Relaxed structures: AgF

One point defect at a time was put into AgF: F vacancy; Ag vacancy; F interstitial. The perfect cell has 36 atoms. Its lattice was held, and the atoms relaxed.

AgF (P63/mmc), relaxed in r2SCAN+D4:
{"group": "P6_3/mmc", "cell": {"a": 3.118, "c": 6.616}, "sites": [["Ag", "2c", "1/3", "2/3", 0.25], ["F", "2a", 0, 0, 0]]}

A neutral F vacancy in AgF (P63/mmc), 36-atom cell, relaxed in r2SCAN:
{"group": "R-3m", "cell": {"a": 9.464, "c": 19.731}, "sites": [["Ag", "18h", 0.103, 0.2061, 0.9202], ["Ag", "18h", 0.1088, 0.5544, 0.9172], ["Ag", "18h", 0.109, 0.5545, 0.2484], ["F", "3b", 0, 0, 0.5], ["F", "6c", 0, 0, 0.167], ["F", "6c", 0, 0, 0.3339], ["F", "18f", 0, 0.3269, 0], ["F", "18g", 0, 0.3401, 0.5]]}

A neutral F vacancy in AgF (P63/mmc), 36-atom cell, relaxed in PBEsol:
{"group": "R-3m", "cell": {"a": 9.137, "c": 20.345}, "sites": [["Ag", "18h", 0.1052, 0.2105, 0.9192], ["Ag", "18h", 0.1088, 0.5544, 0.9164], ["Ag", "18h", 0.111, 0.5555, 0.2493], ["F", "3b", 0, 0, 0.5], ["F", "6c", 0, 0, 0.1654], ["F", "6c", 0, 0, 0.3318], ["F", "18f", 0, 0.3261, 0], ["F", "18g", 0, 0.3364, 0.5]]}

A neutral F vacancy in AgF (P63/mmc), 36-atom cell, relaxed in r2SCAN+D4:
{"group": "R-3m", "cell": {"a": 9.353, "c": 19.848}, "sites": [["Ag", "18h", 0.1036, 0.2072, 0.9202], ["Ag", "18h", 0.1092, 0.5546, 0.2485], ["Ag", "18h", 0.1095, 0.5547, 0.917], ["F", "3b", 0, 0, 0.5], ["F", "6c", 0, 0, 0.1665], ["F", "6c", 0, 0, 0.334], ["F", "18f", 0, 0.3276, 0], ["F", "18g", 0, 0.3397, 0.5]]}

A neutral Ag vacancy in AgF (P63/mmc), 36-atom cell, relaxed in r2SCAN:
{"group": "R3m", "cell": {"a": 9.464, "c": 19.731}, "sites": [["Ag", "3a", 0, 0, 0.3062], ["Ag", "3a", 0, 0, 0.6401], ["Ag", "9b", 0.2103, 0.1051, 0.1369], ["Ag", "9b", 0.2148, 0.1074, 0.4732], ["Ag", "9b", 0.215, 0.1075, 0.8065], ["Ag", "18c", 0.0049, 0.3274, 0.972], ["F", "9b", 0.0965, 0.5483, 0.5516], ["F", "9b", 0.0994, 0.5497, 0.724], ["F", "9b", 0.1053, 0.5526, 0.0553], ["F", "9b", 0.1067, 0.5534, 0.89], ["F", "9b", 0.1082, 0.5541, 0.3885], ["F", "9b", 0.1094, 0.5547, 0.2237]]}

A neutral Ag vacancy in AgF (P63/mmc), 36-atom cell, relaxed in PBEsol:
{"group": "R3m", "cell": {"a": 9.137, "c": 20.345}, "sites": [["Ag", "3a", 0, 0, 0.3059], ["Ag", "3a", 0, 0, 0.64], ["Ag", "9b", 0.2149, 0.1075, 0.1365], ["Ag", "9b", 0.2169, 0.1085, 0.8073], ["Ag", "9b", 0.2191, 0.1096, 0.4728], ["Ag", "18c", 0.0027, 0.341, 0.6388], ["F", "9b", 0.0979, 0.549, 0.5537], ["F", "9b", 0.1013, 0.5506, 0.7221], ["F", "9b", 0.1074, 0.5537, 0.0561], ["F", "9b", 0.109, 0.5545, 0.8889], ["F", "9b", 0.1099, 0.555, 0.3886], ["F", "9b", 0.1105, 0.5553, 0.2236]]}

A neutral Ag vacancy in AgF (P63/mmc), 36-atom cell, relaxed in r2SCAN+D4:
{"group": "R3m", "cell": {"a": 9.353, "c": 19.848}, "sites": [["Ag", "3a", 0, 0, 0.3061], ["Ag", "3a", 0, 0, 0.6399], ["Ag", "9b", 0.2119, 0.106, 0.1371], ["Ag", "9b", 0.2159, 0.1079, 0.8067], ["Ag", "9b", 0.2164, 0.1082, 0.4728], ["Ag", "18c", 0.004, 0.3266, 0.9721], ["F", "9b", 0.0982, 0.5491, 0.5524], ["F", "9b", 0.1017, 0.5509, 0.7235], ["F", "9b", 0.1055, 0.5528, 0.0552], ["F", "9b", 0.1069, 0.5534, 0.89], ["F", "9b", 0.1091, 0.5546, 0.3887], ["F", "9b", 0.1103, 0.5551, 0.2233]]}

A neutral F interstitial in AgF (P63/mmc), 36-atom cell, relaxed in r2SCAN:
{"group": "R3m", "cell": {"a": 9.464, "c": 19.731}, "sites": [["Ag", "3a", 0, 0, 0.026], ["Ag", "3a", 0, 0, 0.3501], ["Ag", "3a", 0, 0, 0.6939], ["Ag", "9b", 0.0822, 0.5411, 0.8532], ["Ag", "9b", 0.0967, 0.5484, 0.5319], ["Ag", "9b", 0.1027, 0.5514, 0.1934], ["Ag", "18c", 0.0153, 0.3474, 0.3632], ["F", "3a", 0, 0, 0.2221], ["F", "9b", 0.202, 0.4039, 0.9577], ["F", "9b", 0.2088, 0.1044, 0.4415], ["F", "9b", 0.2096, 0.1048, 0.7824], ["F", "9b", 0.2138, 0.1069, 0.6079], ["F", "9b", 0.2204, 0.4408, 0.7754], ["F", "9b", 0.2219, 0.4437, 0.6115]]}

A neutral F interstitial in AgF (P63/mmc), 36-atom cell, relaxed in PBEsol:
{"group": "R3m", "cell": {"a": 9.137, "c": 20.345}, "sites": [["Ag", "3a", 0, 0, 0.0176], ["Ag", "3a", 0, 0, 0.3637], ["Ag", "3a", 0, 0, 0.6903], ["Ag", "9b", 0.0781, 0.5391, 0.5182], ["Ag", "9b", 0.09, 0.545, 0.1994], ["Ag", "9b", 0.1098, 0.5549, 0.8606], ["Ag", "18c", 0.0002, 0.3164, 0.3631], ["F", "3a", 0, 0, 0.8883], ["F", "9b", 0.2026, 0.4053, 0.6252], ["F", "9b", 0.2109, 0.1054, 0.1058], ["F", "9b", 0.2135, 0.1068, 0.4517], ["F", "9b", 0.2153, 0.1077, 0.2759], ["F", "9b", 0.2213, 0.4426, 0.4415], ["F", "9b", 0.2218, 0.4435, 0.2763]]}

A neutral F interstitial in AgF (P63/mmc), 36-atom cell, relaxed in r2SCAN+D4:
{"group": "R3m", "cell": {"a": 9.353, "c": 19.848}, "sites": [["Ag", "3a", 0, 0, 0.0258], ["Ag", "3a", 0, 0, 0.3499], ["Ag", "3a", 0, 0, 0.6943], ["Ag", "9b", 0.0811, 0.5405, 0.8533], ["Ag", "9b", 0.0976, 0.5488, 0.5318], ["Ag", "9b", 0.1048, 0.5524, 0.1934], ["Ag", "18c", 0.0145, 0.3474, 0.3633], ["F", "3a", 0, 0, 0.2227], ["F", "9b", 0.2019, 0.4038, 0.9571], ["F", "9b", 0.2088, 0.1044, 0.4408], ["F", "9b", 0.2109, 0.1054, 0.7825], ["F", "9b", 0.2144, 0.1072, 0.6084], ["F", "9b", 0.221, 0.442, 0.7759], ["F", "9b", 0.2213, 0.4427, 0.6113]]}
